Relaxed structures from a DFT study of interstitial H in amorphous In-Ga oxide (In:Ga = 1:2)

They can include metastable forms and reference structures, such as a clean host or a free molecule. Learned potentials proposed many of the starting structures, and made any amorphous part.

A periodic cell (Ga48HIn24O108, charge +1), relaxed in r2SCAN:
181
Lattice="13.0655 0 0 0 13.0655 0 0 0 13.0655" pbc="T T T"
Ga 11.755 9.801 0.008
O 4.291 7.676 0.104
O 7.365 8.924 0.252
Ga 1.917 10.101 0.447
O 7.461 4.076 0.494
O 12.209 8.08 0.536
Ga 7.57 2.239 0.607
O 1.285 0.826 0.9
O 9.373 1.955 0.891
O 3.992 2.659 0.92
O 11.717 5.304 1.063
O 2.829 5.74 1.13
Ga 0.612 5.263 1.218
O 6.61 6.561 1.335
O 11.33 11.057 1.303
O 7.868 12.123 1.351
Ga 12.843 12.383 1.371
In 3.321 0.432 1.497
O 2.108 8.77 1.711
O 11.78 2.544 1.773
O 1.39 3.73 1.85
Ga 3.214 4.043 1.833
Ga 3.401 7.441 1.829
O 1.377 11.354 1.786
Ga 7.475 5.113 2.016
O 5.592 9.446 2.042
Ga 9.526 11.31 2.023
Ga 7.232 8.476 2.07
O 6.625 1.731 2.181
Ga 12.606 7.996 2.339
Ga 10.426 1.505 2.411
O 4.958 12.363 2.381
O 8.909 9.668 2.51
O 0.589 6.509 2.603
Ga 6.726 12.958 2.606
In 0.582 2.065 2.716
Ga 10.853 5.623 2.7
O 9.14 5.112 2.787
O 10.035 12.82 2.936
O 12.679 0.153 3.004
O 10.948 7.463 2.994
Ga 4.817 10.641 3.166
O 2.564 1.08 3.337
O 4.268 6.906 3.277
Ga 1.605 10.281 3.312
O 4.111 3.682 3.427
Ga 5.803 2.852 3.469
O 7.855 7.562 3.532
O 0.03 9.309 3.478
O 6.806 4.362 3.58
Ga 9.523 8.401 3.882
O 11.819 4.764 3.993
O 3.259 10.177 4.046
O 10.1 2.099 4.162
O 7.595 12.693 4.174
In 0.542 5.84 4.587
O 12.781 2.104 4.721
In 8.222 5.63 4.714
Ga 0.015 0.184 4.822
O 1.623 4.113 4.753
O 5.575 10.983 4.795
O 0.878 11.388 4.796
In 9.531 0.267 4.946
O 5.438 1.655 4.851
Ga 11.134 3.412 5.049
Ga 3.959 7.013 5.025
O 10.238 9.717 5.019
In 12.128 10.322 5.049
Ga 3.394 4.069 5.109
In 3.406 0.787 5.188
O 2.119 7.175 5.252
O 9.578 7.101 5.369
Ga 7.173 11.477 5.542
O 9.494 4.257 5.766
O 11.67 12.465 5.837
O 4.359 5.376 5.942
O 4.921 8.224 6.008
O 7.537 9.623 5.993
O 1.398 0.552 6.057
O 6.947 6.296 6.219
O 12.572 6.606 6.224
In 4.292 10.179 6.213
O 3.165 2.637 6.331
O 8.969 11.88 6.296
Ga 6.43 1.609 6.427
In 0.908 2.786 6.399
O 8.344 1.55 6.501
Ga 6.683 8.078 6.546
O 3.659 12.306 6.63
O 12.017 3.661 6.733
Ga 10.737 6.837 6.69
O 0.006 9.593 6.799
In 1.604 11.509 6.821
O 6.738 3.539 6.864
O 6.573 12.688 6.906
Ga 8.59 3.352 7.035
In 1.44 7.925 7.026
In 9.311 9.892 7
Ga 5.818 5.14 7.192
O 2.579 9.727 7.39
O 1.417 4.733 7.516
O 5.209 1.423 7.821
Ga 12.766 5.383 7.843
O 10.464 8.323 7.787
Ga 11.661 12.441 7.765
Ga 5.035 12.536 8.011
Ga 3.819 2.535 8.124
O 10.919 5.681 8.101
In 8.49 13.022 8.05
O 5.134 10.636 8.152
O 10.907 10.804 8.193
O 10.534 0.704 8.251
O 0.206 1.946 8.277
O 7.062 8.322 8.339
Ga 11.992 9.225 8.251
O 3.062 7.226 8.358
O 0.387 12.212 8.394
O 4.25 4.294 8.52
In 11.416 2.685 8.582
Ga 2.719 5.439 8.624
O 0.211 7.173 8.611
O 9.438 3.305 8.687
O 6.41 5.714 8.866
O 8.296 11.087 8.918
Ga 1.187 0.738 9.143
O 2.806 1.506 9.19
In 3.251 9.054 9.506
O 7.694 1.135 9.587
Ga 7.556 7.091 9.629
In 6.566 10.03 9.611
O 12.382 4.402 9.652
O 12.738 9.408 9.9
O 5.24 12.755 9.877
Ga 10.817 5.645 9.972
O 9.07 6.185 10.097
O 2.49 10.95 10.109
Ga 8.793 2.469 10.22
O 2.091 5.117 10.314
In 9.789 10.644 10.331
In 5.713 4.497 10.364
Ga 0.304 7.713 10.389
Ga 6.17 1.104 10.613
H 2.409 2.276 10.569
O 8.202 8.878 10.563
In 0.429 11.25 10.562
O 11.463 11.929 10.564
O 4.936 9.278 10.706
O 5.033 2.535 10.802
O 0.935 0.217 10.881
O 7.605 3.619 10.947
O 11.836 6.892 11.013
O 10.284 1.849 11.134
Ga 0.622 4.238 11.065
O 1.979 8.003 11.071
In 4.012 11.808 11.283
O 6.813 6.499 11.409
O 2.2 2.613 11.496
Ga 10.712 0.101 11.698
O 10.511 4.719 11.777
O 9.144 12.162 11.791
O 6.212 11.263 11.891
O 12.823 2.878 11.973
O 4.564 5.157 12.005
In 8.476 5.256 11.97
In 2.745 6.271 12.019
O 10.306 9.515 12.027
Ga 3.887 2.258 12.216
Ga 0.636 1.314 12.324
Ga 8.77 8.456 12.268
O 6.952 1.022 12.373
O 3.886 0.426 12.527
O 0.755 5.528 12.466
O 0.369 10.43 12.529
Ga 7.522 12.294 12.613
Ga 11.283 6.54 12.761
In 11.002 3.05 12.949
Ga 5.655 6.426 12.85
In 5.37 9.555 12.884
O 12.038 0.337 12.983
O 9.46 6.908 12.989
O 3.55 10.673 12.997

A periodic cell (Ga48HIn24O108, charge +1), relaxed in HSE06:
181
Lattice="13.0655 0 0 0 13.0655 0 0 0 13.0655" pbc="T T T"
Ga 11.741 9.801 0.001
O 4.307 7.689 0.105
O 7.362 8.912 0.255
Ga 1.905 10.091 0.438
O 7.488 4.077 0.496
O 12.192 8.087 0.542
Ga 7.579 2.243 0.619
O 1.298 0.826 0.889
O 9.376 1.963 0.909
O 3.973 2.652 0.912
O 11.712 5.324 1.071
O 2.856 5.733 1.123
Ga 0.591 5.25 1.233
O 6.606 6.556 1.336
O 11.314 11.062 1.289
O 7.873 12.141 1.371
Ga 12.832 12.374 1.365
In 3.333 0.448 1.499
O 2.105 8.762 1.7
O 11.787 2.53 1.751
Ga 3.213 4.038 1.834
Ga 3.402 7.439 1.818
O 1.345 11.334 1.769
O 1.391 3.74 1.883
Ga 7.48 5.118 2.013
Ga 9.525 11.319 2.031
Ga 7.238 8.491 2.078
O 5.614 9.475 2.05
O 6.624 1.741 2.188
Ga 12.612 7.996 2.336
Ga 10.435 1.509 2.415
O 4.96 12.376 2.401
O 8.911 9.679 2.516
O 0.588 6.507 2.608
Ga 6.723 12.97 2.616
In 0.586 2.048 2.688
Ga 10.85 5.639 2.705
O 9.137 5.145 2.796
O 10.035 12.827 2.946
O 12.687 0.149 2.992
O 10.954 7.474 2.995
Ga 4.823 10.652 3.177
O 2.575 1.076 3.331
O 4.247 6.943 3.288
Ga 1.606 10.284 3.301
O 4.116 3.694 3.427
Ga 5.808 2.865 3.479
O 7.863 7.58 3.536
O 0.036 9.307 3.475
O 6.819 4.366 3.576
Ga 9.532 8.406 3.879
O 11.818 4.778 3.99
O 3.257 10.202 4.034
O 10.122 2.094 4.168
O 7.585 12.695 4.184
In 0.544 5.854 4.59
O 12.811 2.108 4.695
In 8.225 5.648 4.717
Ga 0.019 0.189 4.811
O 1.63 4.148 4.782
O 5.585 10.956 4.81
O 0.877 11.384 4.793
In 9.509 0.279 4.938
O 5.437 1.669 4.857
Ga 11.126 3.431 5.039
Ga 3.957 7.022 5.035
O 10.26 9.725 5.006
In 12.149 10.315 5.047
Ga 3.398 4.078 5.111
In 3.404 0.797 5.182
O 2.121 7.171 5.287
O 9.593 7.103 5.367
Ga 7.165 11.485 5.56
O 9.477 4.255 5.757
O 11.681 12.47 5.821
O 4.373 5.379 5.939
O 1.408 0.546 6.036
O 4.923 8.231 6.014
O 7.545 9.634 6.044
O 6.955 6.304 6.225
O 12.575 6.595 6.224
In 4.295 10.181 6.227
O 3.159 2.639 6.317
O 8.968 11.896 6.29
Ga 6.425 1.615 6.434
In 0.904 2.791 6.377
O 8.34 1.554 6.501
Ga 6.681 8.082 6.557
O 3.666 12.314 6.617
O 12.01 3.659 6.711
Ga 10.751 6.85 6.691
O 0.011 9.575 6.787
In 1.619 11.521 6.802
O 6.738 3.539 6.871
O 6.581 12.708 6.912
Ga 8.586 3.351 7.031
In 1.455 7.938 7.048
In 9.347 9.916 6.966
Ga 5.825 5.142 7.191
O 2.581 9.744 7.396
O 1.41 4.704 7.544
Ga 11.671 12.46 7.736
O 5.192 1.429 7.816
Ga 12.773 5.388 7.839
O 10.48 8.348 7.767
Ga 5.04 12.548 8.009
Ga 3.801 2.541 8.113
O 10.931 5.694 8.102
O 5.164 10.66 8.125
In 8.497 13.025 8.051
O 10.534 0.702 8.249
O 0.171 1.907 8.214
Ga 11.989 9.272 8.238
O 10.912 10.829 8.166
O 3.056 7.229 8.393
O 7.012 8.283 8.362
O 0.393 12.204 8.371
In 11.412 2.691 8.538
O 4.232 4.291 8.528
Ga 2.7 5.435 8.646
O 0.251 7.132 8.613
O 9.44 3.288 8.681
O 6.41 5.68 8.876
O 8.294 11.099 8.926
Ga 1.165 0.742 9.121
O 2.769 1.529 9.171
O 7.696 1.129 9.589
O 12.361 4.38 9.65
Ga 7.546 7.061 9.635
In 3.226 9.039 9.554
In 6.567 10.007 9.566
O 12.775 9.396 9.864
O 5.226 12.76 9.882
Ga 10.819 5.635 9.973
O 9.077 6.183 10.094
O 2.481 10.931 10.145
Ga 8.793 2.462 10.219
O 2.077 5.089 10.334
In 5.704 4.469 10.361
Ga 0.304 7.698 10.375
In 9.747 10.647 10.356
Ga 6.176 1.091 10.62
H 2.403 2.249 10.568
O 8.194 8.895 10.558
In 0.422 11.244 10.559
O 11.445 11.884 10.58
O 4.926 9.356 10.7
O 0.884 0.218 10.849
O 5.041 2.521 10.823
O 7.608 3.624 10.932
O 11.853 6.865 11.018
Ga 0.589 4.242 11.07
O 1.975 7.964 11.078
O 10.261 1.823 11.158
In 4.036 11.773 11.29
O 6.841 6.519 11.418
O 2.201 2.567 11.498
Ga 10.715 0.08 11.7
O 10.505 4.702 11.785
O 9.141 12.154 11.817
O 12.825 2.867 11.975
O 4.582 5.194 11.975
In 8.48 5.247 11.96
In 2.74 6.24 12.028
O 10.296 9.5 12.021
O 6.194 11.287 11.953
Ga 3.88 2.218 12.214
Ga 0.647 1.304 12.313
Ga 8.753 8.445 12.256
O 6.966 1.032 12.379
O 3.89 0.396 12.539
O 0.761 5.505 12.488
O 0.359 10.403 12.512
Ga 7.521 12.307 12.637
Ga 5.667 6.446 12.842
Ga 11.277 6.546 12.765
In 10.997 3.023 12.932
In 5.374 9.57 12.907
O 12.052 0.317 12.972
O 9.458 6.902 12.965
O 3.54 10.652 12.997

A periodic cell (Ga48In24O108), relaxed in r2SCAN:
180
Lattice="13.0655 0 0 0 13.0655 0 0 0 13.0655" pbc="T T T"
Ga 11.752 9.788 0.034
O 4.295 7.675 0.107
O 7.379 8.94 0.26
O 7.474 4.095 0.501
O 12.228 8.069 0.546
Ga 1.899 10.062 0.46
Ga 7.553 2.258 0.615
O 3.963 2.612 0.816
O 1.268 0.802 0.916
O 9.351 1.974 0.935
O 11.715 5.284 1.064
O 2.875 5.685 1.114
Ga 0.612 5.214 1.211
O 6.621 6.571 1.333
O 11.34 11.042 1.335
In 3.351 0.471 1.442
O 7.89 12.146 1.391
Ga 12.855 12.39 1.363
O 1.985 8.623 1.601
O 11.777 2.535 1.807
Ga 3.228 3.975 1.789
Ga 3.363 7.396 1.812
O 1.368 11.32 1.8
O 1.398 3.698 1.87
Ga 7.521 5.148 2.017
O 5.622 9.46 2.05
Ga 9.55 11.316 2.04
Ga 7.263 8.492 2.076
O 6.627 1.752 2.197
Ga 12.757 8.006 2.326
Ga 10.412 1.515 2.439
O 4.977 12.392 2.376
O 8.932 9.671 2.513
O 0.614 6.442 2.616
Ga 6.744 12.98 2.635
In 0.585 2.033 2.725
Ga 10.905 5.65 2.726
O 9.186 5.131 2.791
O 12.717 0.11 3.038
O 11.049 7.489 2.993
O 10.053 12.823 2.965
Ga 4.834 10.665 3.145
O 2.594 1.081 3.31
O 4.261 6.943 3.271
O 4.134 3.673 3.403
Ga 1.587 10.4 3.395
Ga 5.84 2.882 3.488
O 7.909 7.557 3.516
O 0.095 9.304 3.534
O 6.841 4.393 3.584
Ga 9.588 8.393 3.857
O 11.838 4.755 4.023
O 3.271 10.181 4
O 10.098 2.1 4.195
O 7.604 12.722 4.209
In 0.565 5.805 4.615
O 12.786 2.108 4.733
In 8.265 5.633 4.725
O 1.656 4.082 4.777
O 5.612 10.948 4.772
Ga 0 0.191 4.861
O 5.472 1.692 4.87
O 0.895 11.406 4.888
In 9.56 0.258 4.978
Ga 3.964 7.012 5.021
O 10.252 9.734 5.006
Ga 11.17 3.389 5.08
Ga 3.43 4.049 5.112
In 12.156 10.299 5.104
In 3.418 0.816 5.162
O 9.646 7.089 5.339
O 2.13 7.152 5.266
Ga 7.169 11.493 5.57
O 9.542 4.273 5.793
O 4.406 5.367 5.93
O 11.668 12.457 5.873
O 4.919 8.228 6.003
O 7.54 9.636 6.042
O 1.399 0.595 6.062
O 7 6.331 6.235
In 4.296 10.193 6.194
O 3.217 2.629 6.348
O 12.593 6.578 6.25
O 8.973 11.885 6.324
Ga 6.478 1.625 6.436
In 0.943 2.777 6.446
O 8.388 1.556 6.537
O 3.706 12.312 6.536
Ga 6.671 8.099 6.575
Ga 10.757 6.807 6.699
O 6.812 3.571 6.842
O 12.033 3.58 6.786
O 13.05 9.549 6.843
In 1.668 11.611 6.915
O 6.566 12.699 6.914
In 1.433 7.929 7.026
In 9.342 9.896 6.989
Ga 8.66 3.357 7.071
Ga 5.873 5.149 7.167
O 2.571 9.752 7.365
O 1.427 4.765 7.5
O 10.443 8.297 7.786
Ga 11.669 12.412 7.817
O 5.345 1.478 7.887
Ga 12.786 5.378 7.91
Ga 4.984 12.603 8.03
O 10.935 5.665 8.123
O 5.103 10.678 8.13
In 8.489 13.034 8.078
Ga 3.834 2.434 8.173
O 10.911 10.772 8.217
O 10.576 0.712 8.275
O 3.062 7.23 8.345
Ga 11.983 9.163 8.296
O 6.968 8.326 8.384
O 0.383 12.261 8.436
O 0.397 2.08 8.463
O 4.203 4.215 8.546
Ga 2.734 5.431 8.623
O 0.194 7.202 8.634
In 11.499 2.65 8.677
O 9.494 3.295 8.727
O 3.011 0.939 8.8
O 6.359 5.71 8.873
O 8.296 11.105 8.931
Ga 1.3 0.768 9.274
In 3.234 9.048 9.498
O 7.704 1.132 9.623
Ga 7.526 7.099 9.644
In 6.544 10.089 9.597
O 12.419 4.41 9.684
O 5.338 12.668 9.899
Ga 10.815 5.612 10.001
O 12.7 9.395 9.954
O 9.056 6.189 10.073
O 2.457 10.924 10.1
Ga 8.782 2.482 10.24
In 5.651 4.437 10.327
O 2.101 5.155 10.306
Ga 0.296 7.698 10.429
In 9.776 10.642 10.355
Ga 6.16 1.082 10.633
O 8.203 8.917 10.561
In 0.402 11.25 10.576
O 11.44 11.947 10.562
O 4.953 2.473 10.729
O 4.9 9.387 10.712
O 7.555 3.626 10.933
O 0.958 0.179 10.954
O 11.82 6.881 11.037
Ga 0.74 4.095 11.092
O 1.979 8.002 11.082
O 10.233 1.836 11.18
In 4.007 11.75 11.266
O 6.831 6.58 11.425
O 2.016 2.642 11.533
Ga 10.705 0.101 11.732
O 10.46 4.704 11.771
O 9.141 12.147 11.834
O 12.698 2.843 11.945
In 8.445 5.269 11.948
O 4.589 5.174 11.975
In 2.741 6.257 12.021
O 10.307 9.507 12.048
O 6.196 11.279 11.981
Ga 3.692 2.228 12.069
Ga 0.674 1.382 12.331
Ga 8.761 8.453 12.26
O 3.815 0.403 12.447
O 6.945 1.033 12.393
O 0.777 5.468 12.47
O 0.354 10.44 12.55
Ga 7.523 12.304 12.654
Ga 5.66 6.43 12.849
Ga 11.277 6.544 12.784
In 5.37 9.558 12.916
O 12.016 0.327 13.018
In 10.965 3.062 12.986
O 9.453 6.907 12.992
O 3.532 10.656 13.029

A periodic cell (Ga48HIn24O108, charge -1), relaxed in r2SCAN:
181
Lattice="13.0655 0 0 0 13.0655 0 0 0 13.0655" pbc="T T T"
O 3.5 10.688 0.041
O 4.294 7.688 0.109
O 7.363 8.931 0.248
Ga 1.841 10.068 0.416
O 7.474 4.138 0.529
O 12.236 8.134 0.52
Ga 7.548 2.3 0.609
O 3.862 2.606 0.686
O 1.231 0.746 0.883
O 9.343 1.994 0.922
O 11.72 5.295 0.992
Ga 0.615 5.176 1.146
O 2.897 5.66 1.071
O 11.306 11.064 1.314
In 3.318 0.43 1.359
O 6.621 6.601 1.373
O 1.844 8.519 1.435
O 7.855 12.176 1.435
Ga 12.819 12.364 1.382
Ga 3.219 3.952 1.736
O 11.758 2.529 1.814
O 1.392 3.67 1.83
Ga 3.289 7.383 1.764
O 1.324 11.294 1.797
Ga 7.561 5.197 2.042
Ga 9.525 11.339 2.04
Ga 7.286 8.518 2.078
O 5.656 9.496 2.061
O 6.625 1.794 2.194
Ga 12.925 8.046 2.259
O 4.951 12.438 2.395
Ga 10.37 1.544 2.456
O 8.953 9.663 2.454
O 0.623 6.394 2.571
In 0.569 2.027 2.726
Ga 10.954 5.667 2.698
Ga 6.719 13.027 2.671
O 9.229 5.161 2.802
O 11.148 7.503 2.949
O 12.724 0.099 3.046
O 10.027 12.844 2.97
Ga 4.835 10.691 3.135
O 2.594 1.115 3.212
O 4.184 7.026 3.241
O 4.165 3.677 3.32
Ga 5.887 2.932 3.506
O 7.97 7.563 3.498
O 0.152 9.317 3.538
Ga 1.552 10.542 3.466
O 6.881 4.441 3.612
Ga 9.668 8.379 3.783
O 3.251 10.191 3.936
O 11.841 4.733 4.001
O 10.062 2.111 4.216
O 7.56 12.746 4.248
In 0.552 5.803 4.592
O 12.759 2.107 4.728
O 1.647 4.078 4.718
In 8.302 5.675 4.761
O 5.597 10.91 4.771
Ga 13.05 0.177 4.887
O 5.516 1.722 4.857
O 10.256 9.784 4.9
In 9.531 0.249 5
In 3.458 0.856 5.039
Ga 3.429 4.108 5.01
Ga 3.915 7.043 4.999
O 0.868 11.45 4.967
Ga 11.182 3.38 5.091
In 12.187 10.292 5.114
O 9.718 7.113 5.332
O 2.083 7.158 5.278
Ga 7.077 11.542 5.632
O 9.562 4.287 5.831
O 4.443 5.399 5.803
O 11.577 12.48 5.832
O 1.44 0.67 5.993
O 4.842 8.273 5.989
O 7.458 9.654 6.089
In 4.148 10.226 6.136
O 3.279 2.675 6.22
O 6.98 6.38 6.24
O 12.585 6.449 6.272
O 8.89 11.87 6.345
O 3.771 12.347 6.335
In 0.982 2.751 6.447
Ga 6.429 1.636 6.489
O 8.356 1.552 6.558
Ga 6.57 8.131 6.608
Ga 10.785 6.785 6.739
O 12.065 3.523 6.822
O 12.804 9.256 6.777
In 9.334 9.826 6.831
O 6.815 3.578 6.867
In 1.375 7.959 7.038
O 6.47 12.745 6.986
Ga 8.669 3.345 7.095
Ga 5.878 5.178 7.194
In 1.832 11.968 7.233
O 2.422 9.849 7.344
O 1.487 4.683 7.492
O 10.336 8.251 7.816
Ga 11.574 12.354 7.769
O 5.198 1.541 7.904
Ga 12.815 5.279 7.894
Ga 3.856 2.72 8.03
O 4.914 10.702 8.141
Ga 4.774 12.665 8.093
In 8.423 13.034 8.102
O 10.976 5.639 8.169
O 10.699 10.75 8.21
O 10.523 0.665 8.279
O 3.101 7.292 8.284
Ga 11.833 9.239 8.309
O 0.439 1.814 8.423
O 4.387 4.495 8.379
O 6.815 8.333 8.425
O 0.138 11.849 8.351
Ga 2.736 5.511 8.586
O 2.907 0.084 8.701
In 11.569 2.509 8.694
O 9.568 3.285 8.726
O 0.358 6.98 8.668
H 2.611 2.692 8.911
O 6.594 5.677 8.885
O 8.149 11.205 9.053
In 3.226 9.092 9.431
In 6.444 10.139 9.542
Ga 1.711 1.171 9.59
O 7.709 1.221 9.614
Ga 7.574 7.152 9.65
O 12.483 4.279 9.675
O 12.656 9.302 9.915
O 5.383 12.674 9.928
Ga 10.82 5.541 10.019
O 9.121 6.288 10.142
O 2.389 10.803 10.249
Ga 8.844 2.523 10.252
In 5.721 4.483 10.313
O 2.253 5.055 10.285
Ga 0.304 7.637 10.387
In 9.649 10.618 10.369
In 0.345 11.248 10.447
O 8.155 8.925 10.548
Ga 6.179 1.112 10.624
O 11.353 11.838 10.618
O 4.968 2.516 10.684
O 4.858 9.466 10.734
O 0.837 0.17 10.881
O 7.58 3.616 10.973
Ga 0.789 4.065 11.025
O 1.985 7.959 11.042
O 10.3 1.788 11.149
O 2.033 2.426 11.128
O 11.869 6.772 11.062
In 3.997 11.698 11.244
O 6.88 6.63 11.469
O 10.39 4.534 11.65
Ga 10.645 0.044 11.729
O 9.08 12.127 11.901
Ga 3.67 2.202 11.964
O 4.651 5.205 11.959
In 8.464 5.27 11.955
In 2.789 6.261 11.976
O 10.268 9.455 12.033
O 12.849 2.882 12.102
O 6.112 11.328 12.095
Ga 8.718 8.404 12.239
Ga 0.51 1.225 12.332
O 3.76 0.39 12.364
O 6.92 1.068 12.407
O 0.867 5.407 12.412
O 0.308 10.508 12.508
Ga 7.463 12.334 12.705
Ga 11.302 6.664 12.815
Ga 5.69 6.463 12.872
O 11.947 0.322 13.026
In 10.994 3.037 12.967
O 9.47 6.885 13.01
In 5.345 9.579 12.953
Ga 11.717 9.841 13.042

A periodic cell (Ga48HIn24O108, charge -1), relaxed in HSE06:
181
Lattice="13.0655 0 0 0 13.0655 0 0 0 13.0655" pbc="T T T"
O 3.484 10.661 0.024
O 4.311 7.707 0.111
O 7.359 8.931 0.253
Ga 1.825 10.057 0.403
O 7.503 4.133 0.524
O 12.226 8.146 0.529
Ga 7.559 2.298 0.623
O 3.836 2.613 0.675
O 1.238 0.75 0.882
O 9.347 1.995 0.943
O 11.713 5.313 0.991
O 2.939 5.66 1.06
Ga 0.585 5.158 1.156
O 11.29 11.068 1.3
In 3.326 0.463 1.369
O 6.623 6.597 1.372
O 1.842 8.51 1.424
O 7.856 12.189 1.447
Ga 12.804 12.356 1.385
Ga 3.217 3.959 1.739
O 11.762 2.518 1.791
Ga 3.298 7.386 1.752
O 1.288 11.273 1.78
O 1.393 3.683 1.861
Ga 7.565 5.198 2.033
Ga 9.52 11.346 2.042
Ga 7.291 8.537 2.086
O 5.672 9.524 2.072
O 6.62 1.8 2.199
Ga 12.937 8.042 2.254
O 4.952 12.449 2.406
Ga 10.383 1.541 2.462
O 8.952 9.675 2.467
O 0.622 6.387 2.571
In 0.568 2.017 2.705
Ga 10.951 5.677 2.699
Ga 6.717 13.035 2.678
O 9.224 5.189 2.806
O 11.152 7.507 2.946
O 12.72 0.106 3.036
O 10.023 12.844 2.978
O 2.599 1.115 3.217
Ga 4.84 10.705 3.151
O 4.165 3.687 3.321
O 4.157 7.061 3.252
Ga 5.886 2.941 3.511
O 7.973 7.579 3.501
O 0.17 9.302 3.539
Ga 1.551 10.545 3.453
O 6.893 4.439 3.602
Ga 9.674 8.377 3.777
O 3.248 10.226 3.933
O 11.841 4.742 3.995
O 10.086 2.097 4.223
O 7.555 12.75 4.255
In 0.553 5.816 4.595
O 12.782 2.11 4.707
O 1.65 4.109 4.745
In 8.302 5.682 4.757
O 5.6 10.905 4.789
Ga 13.043 0.179 4.879
O 5.511 1.739 4.866
O 10.286 9.774 4.894
O 0.849 11.454 4.941
In 9.523 0.248 4.998
In 3.449 0.859 5.045
Ga 3.43 4.116 5.011
Ga 3.912 7.053 5.009
Ga 11.186 3.387 5.079
In 12.212 10.269 5.111
O 9.723 7.105 5.327
O 2.084 7.156 5.311
Ga 7.072 11.553 5.646
O 9.552 4.28 5.819
O 4.447 5.404 5.8
O 11.576 12.488 5.828
O 1.432 0.663 5.99
O 4.844 8.285 5.993
O 7.467 9.662 6.116
O 3.267 2.676 6.208
O 6.979 6.381 6.238
In 4.156 10.238 6.155
O 12.582 6.437 6.268
O 8.89 11.876 6.347
O 3.764 12.358 6.334
In 0.98 2.752 6.432
Ga 6.428 1.64 6.494
O 8.355 1.553 6.559
Ga 6.573 8.132 6.603
Ga 10.792 6.782 6.734
O 12.065 3.513 6.801
O 12.822 9.253 6.779
In 9.357 9.832 6.797
O 6.82 3.579 6.886
O 6.479 12.765 6.991
Ga 8.672 3.341 7.09
In 1.4 7.979 7.056
Ga 5.882 5.18 7.198
In 1.834 11.976 7.239
O 2.437 9.865 7.354
O 1.486 4.67 7.509
O 10.351 8.263 7.785
Ga 11.571 12.351 7.755
O 5.183 1.547 7.895
Ga 12.824 5.286 7.892
Ga 3.842 2.725 8.015
O 4.949 10.736 8.12
Ga 4.773 12.679 8.101
In 8.427 13.038 8.106
O 10.992 5.644 8.172
O 10.691 10.751 8.195
O 10.53 0.66 8.286
O 3.097 7.299 8.321
Ga 11.832 9.256 8.298
O 0.133 11.841 8.343
O 0.436 1.816 8.408
O 4.379 4.495 8.375
O 6.815 8.314 8.421
Ga 2.725 5.511 8.6
O 2.894 0.083 8.696
In 11.573 2.513 8.652
O 9.578 3.267 8.718
O 0.385 6.969 8.663
H 2.604 2.7 8.909
O 6.571 5.681 8.9
O 8.135 11.24 9.097
In 3.208 9.068 9.494
In 6.447 10.119 9.497
Ga 1.692 1.161 9.582
O 7.707 1.227 9.611
Ga 7.579 7.142 9.65
O 12.479 4.264 9.67
O 12.671 9.289 9.893
O 5.355 12.699 9.946
Ga 10.825 5.522 10.021
O 9.126 6.272 10.126
Ga 8.848 2.522 10.249
In 5.712 4.462 10.3
O 2.246 5.041 10.294
O 2.389 10.794 10.267
Ga 0.3 7.624 10.377
In 9.624 10.614 10.389
In 0.341 11.239 10.44
O 8.157 8.929 10.532
Ga 6.187 1.116 10.633
O 11.339 11.805 10.63
O 4.972 2.515 10.711
O 4.872 9.495 10.72
O 0.819 0.16 10.87
O 7.577 3.627 10.947
Ga 0.78 4.048 11.025
O 2.027 2.406 11.114
O 11.884 6.744 11.071
O 1.979 7.923 11.052
O 10.263 1.757 11.182
In 4.004 11.693 11.256
O 6.937 6.678 11.494
O 10.371 4.49 11.63
Ga 10.641 0.019 11.734
O 4.681 5.262 11.916
In 8.469 5.259 11.939
O 9.079 12.106 11.931
Ga 3.655 2.178 11.959
In 2.788 6.231 11.982
O 10.253 9.433 12.031
O 12.841 2.856 12.092
O 6.086 11.353 12.145
Ga 8.688 8.38 12.224
Ga 0.508 1.204 12.329
O 3.748 0.378 12.384
O 6.938 1.074 12.41
O 0.887 5.364 12.431
O 0.296 10.48 12.486
Ga 7.461 12.339 12.719
Ga 11.3 6.687 12.821
In 10.985 3.002 12.945
Ga 5.71 6.497 12.86
O 11.955 0.298 13.018
O 9.471 6.872 12.984
In 5.345 9.597 12.974
Ga 11.699 9.844 13.032
